AgAu3Al4S2Te6 (P1)

This crystal was modelled from Ag2Al2STe3 (C2; itself a constructed crystal) by rearranging the S and Te atoms into a pattern of space group P1, then replacing 75% of the Ag by Au in an ordered pattern.

How was it computed?
Structure relaxed by PBEsol in the program VASP. Also run on that structure: the hybrid HSE06 (VASP).

Computing times, on virtual CPUs of a shared Intel Xeon server
Method | k-points | One run
PBEsol (VASP) | 4×4×3 | not given
r2SCAN (GPAW) | 4×4×3 | 20 min on 8 CPUs
HSE12 (VASP) | 2×2×2 | not given
HSE06 (VASP) | 3×3×2 | not given
One run is the wall time to compute the 16-atom cell from scratch, at fixed geometry with those k-points, plus any analysis of its bands, orbitals and charges, which differs between methods. Semilocal runs correct the energies, forces and stresses of HSE06 (VASP) for a coarse k-mesh, and a single run's time leaves them out.

An atom moved by 1.0 Å as the cell relaxed, so its bonds may not be those that it was built with. Spin-orbit coupling is left out of the properties listed below, though the crystal holds Te. The formation energy's elemental references include the S8 molecule. The HSE06 k-mesh is coarse, which can put its gap about 0.05 eV off.

What does the calculation predict?
Property | Method and value
Band gap (eV) | PBEsol gives 1.19, HSE06 gives 2.02
Formation energy (eV/atom) | PBEsol gives −0.325
Volume per atom (Å³) | PBEsol gives 27.12

In PBEsol the gap is direct in this ordered cell; the valence edge is mainly Te p and Au d.

What is known of its stability?
At 0 K, the machine-learned potential PET-OMAD-S+D3(BJ) finds no imaginary vibration in a supercell of 64 atoms.

Where are the atoms?
The crystal is triclinic (P1). Its primitive cell in POSCAR format:
AgAu3Al4S2Te6
1.0
3.5835 -3.0084 5.3042
6.4838 3.1346 -0.0854
-2.8383 6.2569 5.5411
Al Te Au Ag S
4 6 3 1 2
Direct
0.5131 0.7902 0.8381
0.0198 0.2694 0.3477
0.4809 0.2544 0.1396
0.9865 0.7512 0.6277
0.6032 0.4082 0.8947
0.1164 0.893 0.3852
0.6359 0.3516 0.3872
0.1304 0.8746 0.8697
0.6514 0.8841 0.0936
0.1617 0.3832 0.5953
0.9592 0.2416 0.7965
0.4756 0.7106 0.2954
0.5777 0.1586 0.6831
0.0614 0.6916 0.1359
0.149 0.3352 0.1258
0.6506 0.8296 0.6116